Relaxed structures from a DFT study of a vacancy of O in La2O3 (P-3m1)

They can include metastable forms and reference structures, such as a clean host or a free molecule. Learned potentials proposed many of the starting structures, and made any amorphous part.

A periodic cell (La48O71), relaxed in HSE06:
119
Lattice="0 13.6321 0 11.8057 -6.816 0 0 -6.816 -12.254" pbc="T T T"
La 5.915 -7.96 -10.741
La 9.838 -7.939 -10.735
La 3.926 -4.551 -10.74
La 7.864 -4.554 -10.737
La 0.001 -4.491 -10.689
La 9.797 -1.159 -10.693
La 1.969 -1.123 -10.735
La 5.892 -1.144 -10.741
La 0 2.286 -10.735
La 3.943 2.262 -10.737
La 7.881 2.265 -10.74
La 2.01 5.656 -10.694
O 7.88 -9.092 -10.087
O 1.95 -5.688 -10.071
O 5.898 -5.687 -10.089
O 9.84 -5.672 -10.076
O 3.926 -2.276 -10.087
O 7.844 -2.291 -10.072
O 0 -2.236 -10.059
O 1.967 1.144 -10.077
O 5.908 1.129 -10.089
O 9.856 1.129 -10.071
O 3.963 4.525 -10.072
O 0 4.563 -10.068
O 5.911 -7.956 -8.304
O 9.834 -7.943 -8.287
O 7.865 -4.552 -8.291
O 0.001 -4.521 -8.26
O 3.933 -4.549 -8.308
O 1.972 -1.127 -8.287
O 5.896 -1.141 -8.304
O 9.819 -1.144 -8.273
O 0 2.279 -8.291
O 3.941 2.264 -8.291
O 7.873 2.267 -8.308
O 1.987 5.672 -8.273
La 5.896 -5.692 -7.648
La 9.836 -5.671 -7.641
La 3.932 -2.277 -7.645
La 7.851 -2.281 -7.63
La 0 -2.246 -7.623
La 1.971 1.145 -7.641
La 5.911 1.124 -7.648
La 9.833 1.136 -7.638
La 0 4.549 -7.636
La 3.956 4.535 -7.63
La 7.875 4.539 -7.645
La 1.973 7.952 -7.638
O 7.852 -6.824 -6.12
O 2 -3.407 -6.127
O 5.902 -3.408 -6.128
O 9.833 -3.408 -6.127
O 0 0 -6.126
O 3.954 -0.008 -6.12
O 7.852 0.006 -6.136
O 1.974 3.408 -6.127
O 5.905 3.408 -6.128
O 9.807 3.409 -6.127
O 0.001 6.814 -6.132
O 3.954 6.822 -6.136
La 9.833 -7.954 -4.618
La 3.932 -4.539 -4.611
La 7.852 -4.535 -4.626
La 1.974 -1.138 -4.618
La 5.896 -1.125 -4.608
La 9.836 -1.146 -4.615
La 0 2.267 -4.62
La 3.955 2.281 -4.626
La 7.875 2.277 -4.611
La 1.971 5.67 -4.615
La 5.911 5.691 -4.608
La 0.001 9.062 -4.633
O 9.82 -5.673 -3.984
O 7.866 -2.265 -3.964
O 1.987 1.143 -3.984
O 5.911 1.14 -3.953
O 9.835 1.127 -3.97
O 0.001 4.536 -3.964
O 3.941 4.551 -3.964
O 1.972 7.942 -3.97
O 5.896 7.956 -3.953
O 0.001 11.336 -3.996
O 3.934 -2.268 -3.947
O 7.873 4.548 -3.947
O 7.844 -4.526 -2.184
O 1.951 -1.129 -2.185
O 5.899 -1.13 -2.166
O 9.84 -1.144 -2.179
O 0 2.253 -2.188
O 3.963 2.29 -2.185
O 7.88 2.275 -2.17
O 1.967 5.672 -2.179
O 5.908 5.686 -2.166
O 9.856 5.687 -2.185
O 0.001 9.051 -2.198
O 3.926 9.091 -2.17
La 9.797 -5.657 -1.563
La 2.01 1.159 -1.563
La 0.001 11.306 -1.567
La 3.926 -2.266 -1.516
La 7.864 -2.263 -1.519
La 5.915 1.143 -1.516
La 9.838 1.123 -1.521
La 0 4.529 -1.521
La 7.881 4.55 -1.516
La 3.942 4.553 -1.52
La 1.969 7.939 -1.521
La 5.892 7.959 -1.515
O 5.903 -3.409 -0.002
O 9.838 -3.39 -0.002
O 3.947 0 -0.001
O 7.88 0 0
O 1.968 3.426 -0.002
O 5.903 3.407 -0.001
O 9.838 3.388 -0.002
O 0 6.817 0
O 3.927 6.816 -0.001
O 7.86 6.816 -0.001
O 1.968 10.205 -0.001

A periodic cell (La48O71, charge -1, net moment 1 μB), relaxed in HSE06:
119
Lattice="0 13.6321 0 11.8057 -6.816 0 0 -6.816 -12.254" pbc="T T T"
O 3.942 0.008 -12.251
O 3.994 -6.79 -12.247
O 7.895 -6.833 -12.241
O 11.803 -6.819 -12.247
O 1.979 -3.362 -12.213
O 5.907 -3.376 -12.235
O 9.83 -3.407 -12.24
O 7.862 -0.004 -12.247
O 11.706 0.011 -12.215
O 1.937 3.317 -12.209
O 5.945 3.388 -12.21
La 11.801 -11.371 -10.754
La 3.938 -4.544 -10.75
La 1.959 5.669 -10.8
La 5.904 -7.952 -10.746
La 9.838 -7.95 -10.732
La 7.873 -4.54 -10.74
La 1.968 -1.153 -10.723
La 5.908 -1.137 -10.723
La 9.841 -1.125 -10.731
La 0.015 2.266 -10.735
La 3.928 2.272 -10.745
La 7.856 2.279 -10.724
O 7.873 -9.084 -10.068
O 11.804 -9.09 -10.075
O 1.966 -5.692 -10.12
O 5.913 -5.675 -10.082
O 9.838 -5.683 -10.079
O 3.944 -2.272 -10.063
O 7.867 -2.27 -10.066
O 1.971 1.117 -10.055
O 5.903 1.133 -10.061
O 9.821 1.143 -10.062
O 0.001 4.542 -10.086
O 3.927 4.543 -10.106
O 5.896 -7.952 -8.306
O 9.838 -7.956 -8.297
O 0 -4.552 -8.317
O 3.931 -4.553 -8.314
O 7.873 -4.543 -8.3
O 1.975 -1.145 -8.277
O 5.9 -1.135 -8.276
O 9.842 -1.135 -8.289
O 0.004 2.272 -8.297
O 3.932 2.273 -8.295
O 7.872 2.284 -8.274
O 1.967 5.677 -8.321
La 5.906 -5.676 -7.652
La 0.014 4.546 -7.654
La 3.922 4.544 -7.652
La 1.961 7.943 -7.665
La 9.84 -5.685 -7.644
La 0.002 -2.282 -7.641
La 3.944 -2.294 -7.64
La 7.869 -2.273 -7.631
La 1.965 1.139 -7.641
La 5.905 1.144 -7.63
La 9.842 1.133 -7.643
La 7.862 4.559 -7.641
O 5.899 -3.434 -6.16
O 1.958 3.428 -6.154
O 7.867 -6.821 -6.145
O 11.755 -6.804 -6.136
O 1.952 -3.473 -6.14
O 9.826 -3.411 -6.124
O 3.956 0.021 -6.098
O 7.888 0.008 -6.132
O 5.909 3.421 -6.132
O 9.896 3.428 -6.106
O 0.011 6.819 -6.14
O 3.924 6.801 -6.133
La 9.866 -7.95 -4.608
La 3.923 -4.578 -4.612
La 7.861 -4.544 -4.612
La 11.773 -4.536 -4.611
La 2.021 -1.102 -4.641
La 5.867 -1.115 -4.581
La 9.83 -1.133 -4.616
La 3.935 2.237 -4.582
La 7.89 2.279 -4.607
La 1.967 5.671 -4.613
La 5.901 5.666 -4.616
La 0.021 9.103 -4.607
O 9.822 -5.685 -3.952
O 3.927 -2.348 -3.982
O 7.869 -2.275 -3.975
O 11.8 -2.267 -3.957
O 9.849 1.136 -3.958
O 1.898 1.17 -3.977
O 5.952 1.164 -3.969
O 3.934 4.545 -3.965
O 7.879 4.548 -3.963
O 5.904 7.941 -3.961
O 1.96 7.938 -3.944
O 0.053 11.388 -3.906
O 7.871 -4.552 -2.174
O 5.966 -1.175 -2.165
O 9.846 -1.139 -2.177
O 0.002 2.27 -2.159
O 3.936 2.344 -2.16
O 7.868 2.269 -2.162
O 11.796 2.266 -2.171
O 1.963 5.684 -2.169
O 5.907 5.687 -2.179
O 9.828 5.673 -2.177
O 3.937 9.091 -2.162
La 3.952 -2.228 -1.566
La 2.017 1.127 -1.565
La 9.848 -5.689 -1.507
La 7.895 -2.291 -1.514
La 5.851 1.102 -1.543
La 9.824 1.124 -1.516
La 0.01 4.54 -1.517
La 7.854 4.536 -1.517
La 11.743 4.509 -1.513
La 3.934 4.574 -1.511
La 1.967 7.963 -1.505
La 5.903 7.96 -1.517
O 9.841 -3.411 0

A periodic cell (La48O71, charge -2, net moment 2 μB), relaxed in HSE06:
119
Lattice="0 13.6321 0 11.8057 -6.816 0 0 -6.816 -12.254" pbc="T T T"
O 3.985 -6.822 -12.252
O 9.857 -10.14 -12.248
O 7.886 -6.83 -12.249
O 1.984 -3.356 -12.229
O 7.842 0.004 -12.234
O 1.962 3.37 -12.228
La 3.935 -4.547 -10.754
La 5.916 -7.966 -10.742
La 9.833 -7.956 -10.726
La 7.878 -4.592 -10.74
La 0.029 -4.463 -10.705
La 11.792 -4.521 -10.74
La 1.987 -1.123 -10.726
La 5.944 -1.11 -10.698
La 9.743 -1.111 -10.661
La 7.881 2.215 -10.71
La 3.902 2.272 -10.739
La 1.996 5.651 -10.705
O 7.879 -9.089 -10.085
O 1.958 -5.69 -10.088
O 5.899 -5.694 -10.086
O 9.846 -5.685 -10.054
O 7.844 -2.377 -10.104
O 3.933 -2.275 -10.092
O 11.804 -2.255 -10.081
O 1.953 1.139 -10.06
O 5.834 1.173 -10.113
O 9.932 1.18 -10.103
O 3.956 4.532 -10.078
O 0.008 -2.22 -10.043
O 5.902 -7.947 -8.31
O 9.839 -7.936 -8.271
O 3.927 -4.558 -8.321
O 0 -4.525 -8.261
O 7.865 -4.544 -8.281
O 5.828 -1.186 -8.284
O 1.965 -1.13 -8.274
O 0.006 2.271 -8.279
O 3.946 2.264 -8.285
O 7.867 2.354 -8.289
O 1.998 5.674 -8.292
O 9.904 -1.18 -8.249
La 7.863 -2.222 -7.676
La 5.958 1.091 -7.692
La 9.78 1.117 -7.685
La 11.796 -9.077 -7.61
La 5.898 -5.682 -7.649
La 9.83 -5.656 -7.625
La 3.903 -2.295 -7.629
La 1.988 1.141 -7.627
La 0.034 4.528 -7.625
La 3.959 4.53 -7.633
La 7.875 4.576 -7.626
La 1.965 7.951 -7.648
O 7.853 0.003 -6.158
O 2.02 3.427 -6.155
O 7.816 -6.798 -6.142
O 1.99 -3.45 -6.15
O 5.865 -3.424 -6.106
O 9.83 -3.414 -6.123
O 0 -0.003 -6.117
O 3.955 -0.004 -6.124
O 9.811 3.408 -6.127
O 5.909 3.45 -6.105
O 0.042 6.795 -6.111
O 3.955 6.823 -6.132
La 0 9.027 -4.651
La 9.889 -7.935 -4.569
La 11.793 -4.611 -4.577
La 3.927 -4.536 -4.608
La 7.823 -4.515 -4.637
La 9.843 -1.164 -4.631
La 1.922 -1.103 -4.573
La 5.879 -1.124 -4.624
La 3.985 2.298 -4.642
La 7.885 2.292 -4.626
La 1.972 5.664 -4.613
La 5.917 5.694 -4.599
O 9.743 -5.642 -3.994
O 3.93 -2.268 -3.958
O 7.86 -2.257 -3.974
O 5.92 1.141 -3.969
O 9.829 1.116 -3.989
O 2.052 1.189 -4.004
O 0.004 4.531 -3.979
O 7.872 4.55 -3.95
O 1.98 7.934 -3.961
O 0.005 11.255 -4.008
O 3.949 4.561 -3.949
O 5.888 7.957 -3.934
O 7.853 -4.526 -2.168
O 11.803 -4.471 -2.16
O 2.03 -1.175 -2.152
O 5.913 -1.128 -2.185
O 9.834 -1.135 -2.202
O 3.953 2.286 -2.182
O 7.873 2.261 -2.19
O 1.97 5.679 -2.18
O 0 9.054 -2.202
O 3.93 9.087 -2.166
O 9.772 5.63 -2.149
O 5.9 5.688 -2.149
La 9.843 -5.691 -1.595
La 1.962 1.131 -1.606
La 11.803 4.536 -1.594
La 3.966 -2.275 -1.515
La 7.878 -2.271 -1.514
La 11.796 -2.249 -1.519
La 5.897 1.142 -1.525
La 9.843 1.138 -1.53
La 3.935 4.547 -1.504
La 7.85 4.518 -1.503
La 1.966 7.946 -1.52
La 5.902 7.962 -1.501
O 5.904 -3.392 -0.026
O 11.799 0.015 -0.013
O 9.823 3.308 -0.012
O 5.886 3.367 -0.033
O 3.894 6.829 -0.005
